Relaxed surfaces of COTi2 (R-3m)

Miller indices refer to the conventional cell with roughly a = 3.0 Å, c = 14.9 Å. A slab's termination, or an adsorbate's site, needn't be the most stable one. Unless it was free, the lattice is the bulk crystal's, which may come from another functional.

A (10-14) slab (7 C, 7 O and 14 Ti atoms), relaxed in r2SCAN:
28
Lattice="3.0255 0 0 0 6.1327 0 0 0 27.7507" pbc="T T F"
C 1.513 4.613 7.321
O 1.513 1.593 7.421
Ti 0 3.221 7.541
Ti 0 6.079 7.529
Ti 1.513 4.696 9.53
C 0 0.004 9.57
Ti 1.513 1.424 9.609
O 0 3.081 9.554
Ti 0 0.054 11.645
C 1.513 1.498 11.717
O 1.513 4.565 11.721
Ti 0 2.942 11.806
Ti 1.513 1.548 13.817
C 0 2.985 13.875
Ti 1.513 4.423 13.934
O 0 6.052 13.875
Ti 0 3.029 15.945
O 1.513 1.406 16.03
C 1.513 4.473 16.034
Ti 0 5.916 16.106
Ti 1.513 4.547 18.141
Ti 1.513 1.274 18.22
O 0 2.889 18.197
C 0 5.967 18.181
Ti 0 2.75 20.21
Ti 0 6.024 20.221
O 1.513 4.378 20.33
C 1.513 1.357 20.429

A (0001) slab (6 C, 6 O and 12 Ti atoms), relaxed in r2SCAN:
24
Lattice="3.0255 0 0 0 5.2403 0 0 0 29.821" pbc="T T F"
O 0 0.093 7.607
Ti 1.513 4.451 8.591
Ti 0 1.667 8.718
C 0 3.501 9.834
C 1.513 0.871 9.897
Ti 1.513 2.655 11.009
Ti 0 5.211 11.044
O 0 1.757 12.381
O 1.513 4.352 12.386
Ti 1.513 0.876 13.763
Ti 0 3.492 13.767
C 0 0 14.911
C 1.513 2.62 14.911
Ti 0 1.748 16.054
Ti 1.513 4.364 16.058
O 1.513 0.888 17.435
O 0 3.483 17.44
Ti 0 0.029 18.777
Ti 1.513 2.586 18.812
C 1.513 4.369 19.924
C 0 1.739 19.987
Ti 0 3.574 21.103
Ti 1.513 0.79 21.23
O 0 5.148 22.214

A (10-17) slab (14 C, 14 O and 28 Ti atoms), relaxed in r2SCAN:
56
Lattice="6.051 0 0 -1.5127 7.9235 0 0 0 26.3672" pbc="T T F"
O 0 4.491 7.428
Ti 1.431 3.233 7.9
Ti 4.619 3.235 7.9
C 3.025 1.784 8.09
C 0 1.777 8.215
Ti 1.548 0.489 8.74
Ti 4.501 0.505 8.724
O 1.532 6.889 9.045
O 4.519 6.873 9.048
Ti -0.006 5.281 9.372
Ti 3.03 5.363 9.515
C 1.512 3.908 9.821
C 4.537 3.906 9.824
Ti 3.025 2.522 10.217
Ti -0.002 2.509 10.261
O 1.523 0.955 10.688
O 4.526 0.951 10.679
Ti 1.499 7.294 11.198
Ti 4.553 7.296 11.181
C 0 5.901 11.489
C 3.026 5.897 11.497
Ti 1.499 4.485 11.815
Ti 4.551 4.487 11.82
O -0.001 2.967 12.369
O 3.026 2.961 12.36
Ti 1.518 1.388 12.847
Ti 4.535 1.409 12.869
C 6.049 0.002 13.179
C 1.515 7.922 13.189
Ti -0.005 6.535 13.52
Ti 3.029 6.515 13.499
O 1.514 4.957 13.998
O 4.538 4.963 14.007
Ti 3.013 3.436 14.548
Ti 0.014 3.439 14.552
C 1.513 2.022 14.878
C 4.538 2.027 14.87
Ti 0.014 0.629 15.169
Ti 3.011 0.628 15.186
O -0.01 6.969 15.68
O 3.038 6.973 15.688
Ti 1.514 5.414 16.106
Ti 4.539 5.402 16.15
C 0.001 4.016 16.546
C 3.027 4.018 16.543
Ti 4.534 2.561 16.852
Ti 1.518 2.643 16.995
O -0.019 1.035 17.322
O 3.045 1.051 17.319
Ti -0.035 7.434 17.627
Ti 3.063 7.419 17.643
C 1.512 6.146 18.152
C 4.539 6.14 18.277
Ti 0.082 4.691 18.467
Ti 2.944 4.689 18.467
O 1.513 3.432 18.939

A (1 0 -1 10) slab (8 C, 8 O and 16 Ti atoms), relaxed in r2SCAN:
32
Lattice="3.0255 0 0 0 10.0839 0 0 0 24.9797" pbc="T T F"
Ti 0 5.504 7.423
C 1.513 4.199 7.906
O 0 9.221 8.1
Ti 1.513 8.041 8.56
Ti 0 3.006 8.711
C 0 6.558 9.163
O 1.513 1.574 9.269
Ti 1.513 5.264 9.819
Ti 0 0.079 9.862
O 0 3.811 10.546
C 1.513 8.819 10.498
Ti 0 7.449 11.039
Ti 1.513 2.308 11.286
C 0 0.987 11.809
O 1.513 6.062 11.846
Ti 1.513 9.761 12.369
Ti 0 4.605 12.61
O 0 8.304 13.134
C 1.513 3.295 13.171
Ti 0 1.974 13.694
Ti 1.513 6.917 13.941
O 1.513 0.472 14.434
C 0 5.547 14.482
Ti 1.513 4.204 15.117
Ti 0 9.102 15.161
O 0 2.708 15.711
C 1.513 7.808 15.817
Ti 1.513 1.277 16.269
Ti 0 6.325 16.42
O 1.513 5.145 16.88
C 0 0.084 17.073
Ti 1.513 8.862 17.557
